Relaxed structures from a DFT study of interstitial H in amorphous In-Zn oxide (In:Zn = 1:5)

They can include metastable forms and reference structures, such as a clean host or a free molecule. Learned potentials proposed many of the starting structures, and made any amorphous part.

A periodic cell (HIn12O78Zn60, charge -1), relaxed in HSE06:
151
Lattice="12.2209 0 0 0 12.2209 0 0 0 12.2209" pbc="T T T"
Zn 7.607 1.171 0.079
In 4.833 11.457 0.184
Zn 3.506 5.859 0.326
O 5.681 1.901 0.406
Zn 10.411 6.105 0.5
O 2.858 3.951 0.631
Zn 6.563 5.468 0.587
O 0.347 10.194 0.634
O 11.902 0.684 0.74
Zn 3.662 2.161 0.675
O 0.085 5.638 0.683
Zn 10.255 1.925 0.846
Zn 1.46 11.838 0.769
In 10.677 11.154 0.899
O 9.11 0.284 1.143
Zn 0.293 3.713 1.071
O 10.364 7.986 1.079
O 8.45 5.808 1.21
Zn 1.261 8.454 1.212
O 7.054 9.139 1.183
In 4.917 8.449 1.291
O 3.021 7.485 1.489
Zn 8.402 7.814 1.589
O 5.419 4.742 1.977
O 10.775 3.293 2.076
O 4.892 10.571 2.095
O 7.996 2.8 2.218
In 5.946 2.81 2.368
Zn 2.974 4.239 2.615
Zn 9.123 4.495 2.627
O 3.819 2.4 2.652
Zn 0.221 5.837 2.676
O 1.979 11.822 2.678
Zn 8.57 1.016 2.822
Zn 6.635 10.158 2.88
O 1.034 4.07 2.978
O 0.643 7.771 2.974
O 10.833 10.535 2.96
O 5.727 7.608 3.101
In 10.813 8.209 3.278
O 8.74 8.665 3.434
Zn 3.476 10.81 3.382
Zn 5.148 5.857 3.543
O 10.651 6.04 3.462
Zn 2.615 7.529 3.455
Zn 0.226 11.507 3.545
O 7.516 11.771 3.484
Zn 11.348 2.513 3.822
In 2.611 1.345 3.941
O 3.162 5.739 3.87
Zn 9.09 10.622 3.881
O 0.54 1.201 4.261
O 9.685 1.499 4.33
O 3.019 9.192 4.327
O 6.237 2.158 4.368
Zn 7.142 7.979 4.377
O 8.561 4.564 4.608
O 4.059 0.003 4.724
Zn 6.087 0.19 4.695
Zn 8.091 2.716 4.789
O 6.418 9.753 4.926
Zn 1.194 4.125 4.97
O 5.34 4.89 5.238
Zn 10.377 5.18 5.195
O 2.764 2.977 5.376
Zn 4.798 3.047 5.417
O 0.417 10.875 5.405
O 11.538 3.632 5.493
O 10.878 8.262 5.5
Zn 4.675 9.173 5.49
O 9.348 10.986 5.782
Zn 7.133 5.142 5.859
Zn 3.486 5.681 5.872
Zn 1.934 9.854 5.87
O 1.222 5.779 6.023
O 7.453 7.06 6.035
Zn 0.2 7.315 6.044
Zn 0.842 0.473 6.088
In 9.648 0.72 6.277
Zn 11.055 10.056 6.32
O 4.198 7.434 6.365
Zn 9.274 7.549 6.595
O 6.331 12.132 6.604
O 8.434 2.269 6.73
O 3.583 10.173 6.894
In 7.52 10.439 6.855
In 4.258 12.168 7.018
O 11.49 1.016 7.095
O 10.11 5.821 7.135
O 4.833 2.136 7.167
O 1.224 8.463 7.237
O 2.33 0.755 7.273
Zn 11.647 2.937 7.327
Zn 5.902 7.276 7.261
Zn 9.093 4.097 7.601
Zn 6.693 2.326 7.706
O 7.193 4.341 7.678
O 3.18 4.893 7.693
Zn 3.117 8.344 7.702
In 2.902 2.755 7.754
O 9.016 9.078 7.775
O 6.169 9.153 7.791
Zn 1.195 5.248 7.907
O 11.525 10.613 8.109
O 0.984 3.34 8.379
Zn 0.037 0.113 8.686
O 8.242 11.552 8.652
O 10.27 3.191 8.813
Zn 0.428 9.193 8.885
O 5.558 6.457 9.01
Zn 7.664 8.436 9.04
Zn 3.793 5.849 9.216
Zn 4.99 9.891 9.177
In 10.349 6.579 9.283
O 4.687 11.814 9.26
Zn 7.026 5.288 9.357
O 0.074 5.799 9.386
O 8.339 6.704 9.425
In 9.898 10.553 9.43
O 3.72 8.329 9.508
O 7.087 1.859 9.581
Zn 6.653 12.164 9.587
Zn 9.224 1.676 9.715
H 1.577 10.066 9.722
O 11.02 8.505 9.794
O 1.306 0.38 10.04
O 10.657 0.377 9.99
O 3.754 2.555 10.04
Zn 3.158 0.602 10.096
Zn 11.573 3.984 10.059
O 6.587 9.207 10.427
Zn 5.37 7.698 10.556
Zn 5.686 2.749 10.713
O 2.709 5.529 10.727
Zn 2.465 9.127 10.813
Zn 2.309 3.583 10.906
O 10.181 5.211 10.991
Zn 12.16 1.182 11.087
O 6.753 4.405 11.098
Zn 0.903 6.19 11.159
O 0.442 3.09 11.402
Zn 8.641 4.192 11.41
O 9.644 10.18 11.528
O 9.04 2.346 11.597
O 1.025 8.033 11.554
O 6.708 11.778 11.601
Zn 11.352 8.772 11.716
Zn 7.691 10.05 11.803
O 3.999 9.64 11.904
O 3.135 0.415 12.216
O 5.247 6.783 12.213

A periodic cell (HIn12O78Zn60, charge +1), relaxed in r2SCAN:
151
Lattice="12.2209 0 0 0 12.2209 0 0 0 12.2209" pbc="T T T"
O 3.038 0.55 0.03
Zn 7.752 1.207 0.159
Zn 3.577 5.908 0.297
In 4.936 11.784 0.328
O 5.406 1.805 0.388
Zn 10.303 5.975 0.426
O 0.068 5.77 0.538
O 0.508 10.247 0.534
O 2.748 4.077 0.643
Zn 6.614 5.478 0.576
Zn 3.468 2.282 0.732
O 11.98 0.665 0.805
Zn 10.28 1.933 0.9
Zn 1.228 8.332 0.866
In 10.727 11.137 0.883
Zn 1.553 11.992 0.946
Zn 0.346 3.813 1.042
O 10.246 7.921 1.082
In 4.945 8.589 1.224
O 7.1 9.254 1.203
O 9.223 0.235 1.255
O 8.438 5.843 1.3
O 2.996 7.585 1.324
Zn 8.281 7.8 1.681
O 7.851 2.5 1.764
O 5.382 4.735 1.908
O 10.738 3.343 2.099
O 4.922 10.72 2.183
In 5.877 2.783 2.301
Zn 2.958 4.337 2.638
Zn 0.219 5.9 2.604
O 3.725 2.479 2.708
Zn 9.266 4.673 2.677
O 0.608 7.833 2.713
O 1.99 11.799 2.802
Zn 8.539 1.034 2.873
O 1.007 4.156 2.944
Zn 6.665 10.22 2.898
O 10.921 10.476 2.914
O 5.811 7.576 2.962
Zn 2.54 7.616 3.302
In 10.828 8.22 3.313
Zn 5.146 5.873 3.479
O 10.685 6.054 3.503
O 8.767 8.693 3.479
Zn 3.524 10.816 3.498
Zn 0.223 11.485 3.624
O 7.538 11.778 3.592
O 3.159 5.867 3.817
Zn 9.171 10.678 3.841
Zn 11.225 2.468 3.882
In 2.557 1.352 4
O 0.458 1.188 4.298
O 6.217 2.208 4.32
Zn 7.135 7.928 4.321
O 2.957 9.172 4.344
O 9.574 1.507 4.432
O 8.534 4.575 4.535
Zn 6.08 0.266 4.736
O 4.056 0.055 4.823
Zn 8.044 2.743 4.847
Zn 1.118 4.112 4.941
O 6.336 9.673 4.864
O 5.3 4.907 5.186
Zn 10.362 5.18 5.241
O 2.664 2.955 5.443
Zn 4.729 3.073 5.38
O 11.498 3.616 5.507
Zn 4.612 9.089 5.463
O 0.428 10.834 5.462
O 10.933 8.253 5.558
Zn 7.102 5.188 5.807
Zn 3.428 5.721 5.834
O 9.384 10.939 5.762
O 1.226 5.767 5.988
O 7.492 7.11 6.026
Zn 1.921 9.815 5.978
Zn 0.681 0.477 6.137
Zn 0.255 7.332 6.135
O 4.222 7.405 6.42
Zn 11.08 10.069 6.397
In 9.4 0.662 6.496
Zn 9.308 7.597 6.606
In 7.469 10.282 6.603
O 6.432 12.079 6.623
O 8.272 2.343 6.76
O 3.601 10.164 6.879
O 4.74 2.086 7.101
O 10.015 5.791 7.131
In 4.276 12.145 7.069
O 11.337 0.885 7.166
Zn 11.599 2.799 7.294
Zn 5.948 7.25 7.289
O 1.327 8.337 7.423
O 2.122 0.628 7.516
Zn 8.984 4.03 7.634
Zn 6.534 2.504 7.746
O 7.101 4.475 7.666
O 3.141 4.835 7.656
In 2.817 2.7 7.779
Zn 3.249 8.363 7.808
O 6.232 9.135 7.807
O 9.017 9.219 7.784
Zn 1.162 5.216 7.868
O 11.793 10.351 8.206
O 0.886 3.314 8.412
Zn 0.616 11.952 8.731
O 8.687 12.1 8.712
O 10.261 3.156 8.784
O 5.486 6.497 9.044
Zn 7.734 8.443 9.053
Zn 0.393 8.739 9.102
Zn 3.783 5.763 9.156
In 10.242 6.33 9.246
Zn 5.221 10.034 9.247
O 4.853 11.922 9.214
In 10.048 10.577 9.322
Zn 6.93 5.284 9.434
O 0.062 5.8 9.366
Zn 6.825 0.162 9.541
O 8.262 6.684 9.491
Zn 9.683 1.417 9.589
O 6.878 2.072 9.584
O 3.821 8.64 9.575
O 10.78 8.321 9.768
O 11.266 0.225 9.948
O 3.577 2.469 9.989
Zn 11.648 3.909 10.01
Zn 3.224 0.48 10.168
O 1.815 11.374 10.186
O 6.69 9.241 10.443
Zn 5.36 7.773 10.548
O 2.712 5.592 10.7
Zn 2.676 9.688 10.74
Zn 5.529 2.705 10.775
Zn 2.317 3.663 10.894
O 10.11 4.995 10.968
Zn 0.946 6.398 11.042
O 1.115 8.371 11.01
Zn 8.577 3.829 11.123
Zn 0.04 1.184 11.18
O 6.729 4.348 11.155
O 9.284 2.09 11.419
O 0.499 3.03 11.415
O 9.664 10.274 11.45
Zn 10.57 8.503 11.591
O 6.83 11.926 11.562
H 0.615 10.237 11.785
Zn 7.677 10.173 11.82
O 4.183 9.932 11.945
O 5.304 6.846 12.207

A periodic cell (HIn12O78Zn60, charge +1), relaxed in HSE06:
151
Lattice="12.2209 0 0 0 12.2209 0 0 0 12.2209" pbc="T T T"
O 3.054 0.536 0.041
Zn 7.765 1.199 0.161
Zn 3.568 5.916 0.289
In 4.937 11.774 0.341
O 5.403 1.804 0.396
Zn 10.309 5.983 0.423
O 0.076 5.788 0.538
O 0.498 10.228 0.543
O 2.755 4.07 0.641
Zn 6.612 5.475 0.571
Zn 3.477 2.273 0.742
O 11.985 0.647 0.792
Zn 10.281 1.93 0.906
Zn 1.216 8.314 0.891
In 10.733 11.138 0.892
Zn 1.558 11.969 0.937
Zn 0.351 3.83 1.033
O 10.258 7.923 1.068
In 4.949 8.58 1.227
O 7.099 9.242 1.203
O 9.241 0.233 1.257
O 8.442 5.843 1.297
O 2.997 7.591 1.327
Zn 8.304 7.806 1.673
O 7.835 2.477 1.766
O 5.401 4.725 1.915
O 10.736 3.348 2.093
O 4.922 10.718 2.182
In 5.875 2.779 2.298
Zn 2.947 4.324 2.642
Zn 0.205 5.898 2.611
O 3.724 2.473 2.716
Zn 9.264 4.685 2.686
O 0.603 7.828 2.741
O 1.986 11.805 2.798
Zn 8.522 1.013 2.867
O 1.001 4.159 2.943
Zn 6.651 10.2 2.904
O 10.92 10.472 2.912
O 5.79 7.592 2.978
Zn 2.549 7.617 3.305
In 10.829 8.217 3.321
Zn 5.139 5.871 3.471
O 10.677 6.063 3.506
O 8.775 8.682 3.475
Zn 3.519 10.824 3.49
Zn 0.228 11.48 3.632
O 7.536 11.755 3.588
O 3.157 5.862 3.814
Zn 9.169 10.66 3.85
Zn 11.226 2.466 3.881
In 2.557 1.35 3.999
O 0.471 1.189 4.296
O 6.217 2.203 4.306
Zn 7.139 7.929 4.326
O 2.964 9.179 4.342
O 9.565 1.508 4.415
O 8.531 4.574 4.542
Zn 6.077 0.263 4.731
O 4.045 0.061 4.82
Zn 8.041 2.744 4.841
Zn 1.117 4.112 4.944
O 6.346 9.667 4.879
O 5.298 4.904 5.184
Zn 10.359 5.175 5.244
O 2.662 2.947 5.436
Zn 4.727 3.068 5.374
O 11.496 3.614 5.504
Zn 4.612 9.091 5.468
O 0.425 10.834 5.468
O 10.931 8.254 5.557
Zn 7.095 5.191 5.814
Zn 3.436 5.725 5.836
O 9.373 10.95 5.768
O 1.218 5.768 5.989
O 7.485 7.106 6.031
Zn 1.928 9.825 5.968
Zn 0.672 0.476 6.138
Zn 0.261 7.343 6.143
O 4.216 7.412 6.433
Zn 11.073 10.069 6.402
In 9.406 0.673 6.458
Zn 9.3 7.601 6.616
In 7.467 10.292 6.609
O 6.42 12.071 6.614
O 8.273 2.331 6.751
O 3.605 10.183 6.873
O 11.319 0.894 7.139
O 4.733 2.081 7.099
O 10.019 5.797 7.132
In 4.28 12.151 7.066
Zn 11.597 2.797 7.298
Zn 5.941 7.265 7.298
O 1.324 8.356 7.421
O 2.123 0.629 7.513
Zn 8.982 4.027 7.624
Zn 6.536 2.496 7.75
O 7.102 4.462 7.665
O 3.141 4.82 7.655
In 2.817 2.693 7.768
Zn 3.245 8.393 7.807
O 6.244 9.143 7.809
O 9.02 9.241 7.781
Zn 1.163 5.199 7.86
O 11.783 10.358 8.216
O 0.895 3.304 8.398
Zn 0.636 11.939 8.741
O 8.68 12.099 8.731
O 10.258 3.166 8.782
O 5.479 6.5 9.051
Zn 7.75 8.455 9.054
Zn 0.378 8.744 9.099
Zn 3.793 5.732 9.154
In 10.245 6.33 9.24
Zn 5.223 10.03 9.244
O 4.857 11.917 9.206
In 10.051 10.61 9.32
Zn 6.931 5.297 9.424
O 0.058 5.797 9.355
O 8.271 6.684 9.443
Zn 6.822 0.164 9.561
Zn 9.681 1.424 9.583
O 6.867 2.068 9.588
O 3.819 8.652 9.576
O 10.774 8.307 9.759
O 11.274 0.244 9.927
O 3.573 2.474 9.992
Zn 11.643 3.918 10.007
Zn 3.242 0.482 10.171
O 1.824 11.384 10.203
O 6.699 9.241 10.44
Zn 5.358 7.781 10.549
O 2.71 5.593 10.696
Zn 5.535 2.709 10.786
Zn 2.683 9.69 10.756
Zn 2.311 3.665 10.896
O 10.108 5.017 10.959
Zn 0.947 6.409 11.021
O 1.103 8.384 11.017
Zn 8.592 3.834 11.134
O 6.745 4.355 11.146
Zn 0.04 1.181 11.181
O 9.289 2.092 11.421
O 0.49 3.035 11.409
O 9.678 10.293 11.445
Zn 10.577 8.531 11.58
O 6.819 11.922 11.586
H 0.611 10.175 11.801
Zn 7.673 10.171 11.823
O 4.196 9.925 11.96
O 5.3 6.85 12.211

A periodic cell (HIn12O78Zn60, charge +1), relaxed in r2SCAN:
151
Lattice="12.2209 0 0 0 12.2209 0 0 0 12.2209" pbc="T T T"
O 5.225 6.837 0.015
Zn 7.702 1.155 0.1
Zn 3.512 5.893 0.326
In 4.924 11.702 0.251
O 5.535 1.729 0.409
Zn 10.322 6.07 0.514
O 0.423 10.161 0.544
O 2.873 4.014 0.639
Zn 6.574 5.531 0.626
O 0.059 5.747 0.61
Zn 3.514 2.17 0.71
O 11.994 0.656 0.783
Zn 10.322 1.888 0.84
In 10.727 11.131 0.863
Zn 1.523 11.822 0.865
Zn 0.242 3.778 1.103
O 10.38 7.975 1.091
O 9.181 0.258 1.198
O 7.079 9.169 1.202
O 8.425 5.855 1.295
O 2.905 7.63 1.321
Zn 1.198 8.604 1.284
In 4.937 8.555 1.285
Zn 8.414 7.844 1.616
O 7.953 2.706 1.931
O 5.421 4.729 1.974
O 10.731 3.264 2.119
O 4.959 10.691 2.123
In 5.909 2.763 2.304
Zn 2.967 4.256 2.632
Zn 9.041 4.415 2.575
O 3.764 2.4 2.665
Zn 0.215 5.9 2.655
O 2.008 11.79 2.747
Zn 8.595 1.062 2.848
O 1.014 4.139 2.931
Zn 6.703 10.206 2.874
O 10.897 10.501 2.936
O 0.635 7.811 2.981
O 5.644 7.618 3.083
In 10.797 8.218 3.349
Zn 2.616 7.561 3.383
Zn 3.552 10.811 3.429
Zn 5.149 5.841 3.533
O 10.676 6.066 3.499
O 8.732 8.706 3.457
O 7.565 11.787 3.521
Zn 0.241 11.485 3.586
O 3.15 5.793 3.825
Zn 11.227 2.414 3.89
Zn 9.183 10.707 3.861
In 2.606 1.324 4.028
O 0.503 1.19 4.285
O 6.28 2.18 4.311
Zn 7.121 7.937 4.301
O 2.982 9.19 4.312
O 9.592 1.434 4.47
O 8.52 4.548 4.536
O 4.147 0.016 4.725
Zn 6.14 0.227 4.696
Zn 8.098 2.705 4.884
Zn 1.11 4.104 4.912
O 6.341 9.696 4.866
Zn 10.332 5.169 5.182
O 2.772 3.065 5.33
Zn 4.844 3.075 5.325
O 5.318 4.934 5.254
Zn 4.617 9.07 5.448
O 0.399 10.816 5.443
O 11.49 3.604 5.504
O 10.879 8.246 5.592
Zn 7.141 5.183 5.829
Zn 3.406 5.682 5.845
O 9.358 10.894 5.789
Zn 1.921 9.823 5.927
O 1.179 5.714 6.034
O 7.455 7.12 6.028
Zn 0.717 0.438 6.117
Zn 0.208 7.287 6.065
O 4.164 7.391 6.41
Zn 11.072 10.053 6.409
In 9.353 0.586 6.567
Zn 9.274 7.568 6.634
In 7.447 10.237 6.639
O 6.463 12.067 6.608
O 8.357 2.346 6.803
O 3.587 10.137 6.874
O 4.88 2.102 7.05
In 4.318 12.118 6.97
O 2.366 0.747 7.055
O 10.025 5.774 7.139
O 11.35 0.875 7.162
Zn 11.483 2.82 7.266
Zn 5.89 7.233 7.278
O 1.269 8.341 7.346
In 2.956 2.72 7.578
Zn 9.026 4.063 7.673
O 7.132 4.453 7.684
O 3.056 4.837 7.686
Zn 6.616 2.492 7.782
Zn 3.184 8.348 7.795
O 6.146 9.126 7.829
O 8.957 9.172 7.825
Zn 1.125 5.238 7.926
O 11.699 10.399 8.249
O 0.95 3.08 8.325
O 8.588 12.022 8.665
Zn 0.062 12.18 8.702
O 10.27 3.11 8.837
H 1.018 2.273 8.946
O 5.437 6.443 9.03
Zn 0.307 8.724 8.985
Zn 7.646 8.425 9.073
Zn 3.757 5.676 9.221
O 4.736 11.918 9.205
In 10.209 6.388 9.284
Zn 5.079 10.004 9.268
Zn 6.908 5.26 9.431
O 12.213 5.642 9.396
O 8.211 6.668 9.444
In 9.928 10.495 9.428
Zn 6.739 0.094 9.506
O 6.934 2.004 9.623
O 3.733 8.57 9.59
O 1.371 0.893 9.716
Zn 9.442 1.425 9.684
O 10.762 8.327 9.797
O 3.713 2.69 10.003
Zn 3.241 0.71 10.062
O 10.907 0.175 10.166
Zn 11.42 3.907 10.221
Zn 5.347 7.702 10.538
O 6.589 9.215 10.458
O 2.647 5.616 10.738
Zn 5.566 2.763 10.765
O 0.949 8.266 10.871
Zn 2.293 3.653 10.962
O 10.039 5.102 11.046
Zn 0.852 6.307 11.106
Zn 2.649 9.008 11.134
Zn 0.117 1.137 11.162
O 6.669 4.397 11.185
Zn 8.518 3.975 11.333
O 9.166 2.207 11.493
O 0.441 3.11 11.461
O 9.647 10.137 11.53
O 6.81 11.823 11.511
Zn 11.191 8.681 11.672
Zn 7.692 10.073 11.816
O 4.096 9.834 11.969
O 3.041 0.456 12.132

A periodic cell (HIn12O78Zn60, charge +1), relaxed in HSE06:
151
Lattice="12.2209 0 0 0 12.2209 0 0 0 12.2209" pbc="T T T"
O 5.223 6.842 0.017
Zn 7.704 1.148 0.126
Zn 3.503 5.91 0.317
In 4.922 11.69 0.262
O 5.555 1.72 0.441
Zn 10.32 6.084 0.508
O 0.411 10.159 0.541
Zn 6.57 5.529 0.621
O 0.055 5.759 0.602
Zn 3.548 2.181 0.699
O 2.892 4.029 0.654
O 11.993 0.642 0.757
Zn 10.323 1.871 0.842
In 10.73 11.129 0.869
Zn 1.523 11.823 0.865
Zn 0.22 3.794 1.104
O 10.383 7.984 1.087
O 9.192 0.247 1.209
O 7.085 9.159 1.2
O 8.433 5.842 1.292
O 2.905 7.648 1.317
In 4.947 8.55 1.281
Zn 1.181 8.604 1.293
Zn 8.425 7.84 1.623
O 7.946 2.679 1.948
O 5.459 4.713 1.987
O 10.724 3.255 2.116
O 4.963 10.682 2.122
In 5.911 2.756 2.317
Zn 2.951 4.242 2.64
Zn 9.013 4.386 2.569
Zn 0.204 5.916 2.644
O 3.765 2.393 2.666
O 2.006 11.777 2.744
Zn 8.589 1.037 2.859
O 1.001 4.155 2.926
Zn 6.697 10.187 2.876
O 10.891 10.496 2.934
O 0.631 7.824 2.99
O 5.653 7.62 3.076
Zn 2.619 7.569 3.373
In 10.796 8.217 3.358
Zn 3.555 10.809 3.425
Zn 5.141 5.842 3.519
O 10.687 6.087 3.517
O 8.736 8.696 3.462
O 7.562 11.764 3.524
Zn 0.245 11.466 3.588
O 3.149 5.797 3.817
Zn 11.223 2.405 3.895
Zn 9.18 10.688 3.878
In 2.606 1.311 4.004
O 0.514 1.185 4.263
O 6.285 2.167 4.309
Zn 7.121 7.936 4.314
O 2.991 9.19 4.318
O 9.589 1.423 4.475
O 8.518 4.535 4.536
O 4.135 0.02 4.721
Zn 6.135 0.215 4.696
Zn 8.102 2.695 4.892
Zn 1.095 4.122 4.899
O 6.347 9.687 4.882
O 5.315 4.929 5.243
Zn 10.326 5.161 5.177
O 2.763 3.059 5.291
Zn 4.854 3.07 5.316
O 0.394 10.806 5.444
O 11.487 3.598 5.505
Zn 4.616 9.074 5.465
O 10.874 8.247 5.598
Zn 7.134 5.182 5.827
Zn 3.415 5.691 5.839
O 9.347 10.905 5.804
Zn 1.925 9.824 5.925
O 1.174 5.716 6.038
O 7.448 7.111 6.035
Zn 0.698 0.432 6.089
Zn 0.211 7.297 6.078
O 4.163 7.393 6.425
Zn 11.064 10.05 6.419
In 9.356 0.587 6.57
Zn 9.264 7.568 6.645
In 7.44 10.245 6.648
O 6.44 12.055 6.607
O 8.355 2.331 6.807
O 3.587 10.151 6.877
O 2.355 0.738 7.024
In 4.31 12.121 6.971
O 11.347 0.873 7.149
O 4.858 2.105 7.05
O 10.027 5.776 7.142
Zn 11.478 2.813 7.271
Zn 5.884 7.237 7.295
O 1.266 8.352 7.352
In 2.915 2.711 7.475
Zn 9.019 4.065 7.669
O 7.127 4.442 7.679
O 3.058 4.804 7.674
Zn 6.605 2.489 7.786
Zn 3.181 8.364 7.798
O 6.154 9.127 7.829
O 8.956 9.193 7.825
Zn 1.133 5.222 7.924
O 0.96 3.067 8.306
O 11.692 10.409 8.26
O 8.585 12.022 8.666
Zn 0.06 12.196 8.699
O 10.266 3.12 8.834
H 1.045 2.273 8.936
O 5.425 6.431 9.043
Zn 0.302 8.74 8.993
Zn 7.659 8.437 9.075
Zn 3.782 5.585 9.225
O 4.736 11.922 9.197
In 10.216 6.398 9.278
Zn 5.084 10.009 9.263
Zn 6.917 5.274 9.421
O 12.212 5.647 9.384
O 8.224 6.669 9.389
In 9.93 10.522 9.425
Zn 6.732 0.101 9.525
O 6.94 2.005 9.624
O 3.74 8.587 9.587
O 1.382 0.906 9.704
Zn 9.425 1.438 9.686
O 10.758 8.325 9.795
O 10.903 0.197 10.146
Zn 3.255 0.745 10.074
O 3.741 2.702 10.105
Zn 11.417 3.924 10.215
Zn 5.34 7.707 10.533
O 6.595 9.213 10.454
O 2.647 5.619 10.73
Zn 5.599 2.77 10.797
O 0.953 8.278 10.873
Zn 2.286 3.665 10.992
O 10.039 5.126 11.031
Zn 0.115 1.15 11.141
Zn 0.854 6.321 11.088
Zn 2.664 9.008 11.128
O 6.699 4.409 11.179
Zn 8.542 3.979 11.346
O 9.159 2.204 11.505
O 0.427 3.119 11.461
O 9.655 10.161 11.519
O 6.796 11.821 11.528
Zn 11.188 8.705 11.664
Zn 7.689 10.073 11.818
O 4.106 9.828 11.984
O 3.059 0.449 12.145

A periodic cell (HIn12O78Zn60, charge +1), relaxed in r2SCAN:
151
Lattice="12.2209 0 0 0 12.2209 0 0 0 12.2209" pbc="T T T"
O 5.251 6.788 0.046
O 3.034 0.558 0.068
Zn 7.791 1.14 0.173
Zn 3.485 5.918 0.309
In 4.919 11.799 0.269
O 5.417 1.793 0.37
Zn 10.341 5.956 0.447
O 0.113 5.788 0.53
O 0.651 10.201 0.51
Zn 6.604 5.425 0.612
Zn 3.49 2.301 0.718
O 2.732 4.079 0.659
O 12.028 0.631 0.761
Zn 10.384 1.86 0.821
In 10.852 11.063 0.832
Zn 0.385 3.793 1.002
Zn 1.56 11.976 1.025
O 10.267 7.893 1.104
O 9.307 0.16 1.213
Zn 1.239 8.531 1.176
In 4.915 8.591 1.152
O 7.069 9.193 1.223
O 8.444 5.81 1.297
O 2.962 7.639 1.333
Zn 8.289 7.762 1.686
O 7.865 2.416 1.785
O 5.431 4.681 1.962
O 10.746 3.302 2.055
O 4.877 10.623 2.066
In 5.905 2.716 2.321
Zn 0.225 5.869 2.608
O 3.75 2.444 2.701
Zn 2.968 4.288 2.661
Zn 9.277 4.619 2.667
Zn 8.628 0.948 2.837
O 1.007 4.127 2.935
O 0.619 7.781 2.886
Zn 6.618 10.176 2.904
O 10.911 10.428 2.913
O 2.012 11.771 2.859
O 5.713 7.618 3.011
In 10.8 8.183 3.345
Zn 2.605 7.563 3.362
Zn 5.176 5.854 3.49
O 10.678 6.013 3.494
O 8.735 8.648 3.479
Zn 3.566 10.797 3.485
O 7.52 11.739 3.541
Zn 0.2 11.47 3.602
Zn 11.232 2.452 3.842
O 3.18 5.815 3.827
Zn 9.146 10.631 3.849
In 2.597 1.326 4.011
O 0.475 1.189 4.253
O 6.247 2.172 4.347
Zn 7.095 7.926 4.339
O 2.969 9.166 4.323
O 9.609 1.439 4.426
O 8.542 4.535 4.534
O 4.103 0.012 4.802
Zn 6.126 0.23 4.763
Zn 8.09 2.688 4.835
Zn 1.115 4.08 4.933
O 6.337 9.686 4.919
O 5.32 4.89 5.201
Zn 10.359 5.153 5.243
O 2.694 2.955 5.418
Zn 4.773 3.051 5.388
O 0.393 10.835 5.439
O 11.49 3.579 5.497
Zn 4.604 9.08 5.452
O 10.89 8.222 5.575
Zn 7.122 5.18 5.812
Zn 3.455 5.687 5.846
O 9.335 10.882 5.782
Zn 1.89 9.806 5.915
O 1.212 5.723 5.987
Zn 0.729 0.48 6.069
O 7.468 7.114 6.052
Zn 0.23 7.281 6.072
O 4.241 7.391 6.404
Zn 11.065 10.044 6.374
In 9.44 0.599 6.513
Zn 9.282 7.581 6.65
In 7.412 10.261 6.729
O 6.41 12.073 6.666
O 8.323 2.284 6.75
O 3.557 10.141 6.87
O 4.756 2.06 7.104
O 10.017 5.774 7.139
In 4.267 12.1 7.088
O 11.403 0.854 7.172
Zn 11.61 2.791 7.293
Zn 5.941 7.297 7.324
O 1.313 8.343 7.295
O 2.157 0.637 7.43
Zn 9.031 3.981 7.616
O 7.152 4.407 7.636
Zn 6.572 2.438 7.719
In 2.835 2.701 7.739
O 3.132 4.839 7.653
Zn 3.22 8.368 7.739
Zn 1.148 5.199 7.877
O 8.967 9.184 7.855
O 6.133 9.162 7.989
O 11.755 10.356 8.181
O 0.908 3.283 8.398
Zn 0.413 12.084 8.614
O 8.64 12.051 8.679
O 10.283 3.12 8.79
O 5.531 6.362 9.005
Zn 0.397 8.758 8.985
Zn 7.681 8.447 9.131
Zn 3.769 5.754 9.165
In 10.254 6.314 9.263
O 4.794 11.862 9.261
Zn 7.013 5.2 9.389
O 0.067 5.759 9.393
In 10.035 10.572 9.357
Zn 6.784 0.114 9.508
O 8.267 6.678 9.523
Zn 9.609 1.415 9.628
O 6.877 2.022 9.57
O 3.768 8.277 9.575
Zn 5.023 9.966 9.682
O 10.84 8.29 9.795
O 11.118 0.204 9.993
O 3.623 2.552 9.994
Zn 11.652 3.861 10.043
H 2.916 8.278 10.115
Zn 3.266 0.606 10.151
O 1.6 11.858 10.204
Zn 5.521 7.509 10.545
O 1.405 8.404 10.628
O 6.621 9.116 10.603
O 2.687 5.601 10.709
Zn 5.565 2.72 10.768
Zn 2.283 3.679 10.881
O 10.131 4.984 10.991
Zn 0.946 6.513 11.038
Zn 0.28 0.978 11.096
Zn 8.593 3.855 11.215
O 6.743 4.352 11.156
Zn 2.071 10.18 11.179
O 9.248 2.1 11.443
O 0.514 2.942 11.397
O 9.644 10.208 11.464
Zn 10.58 8.473 11.606
O 6.833 11.873 11.554
O 4.029 10.041 11.679
Zn 7.699 10.142 11.877
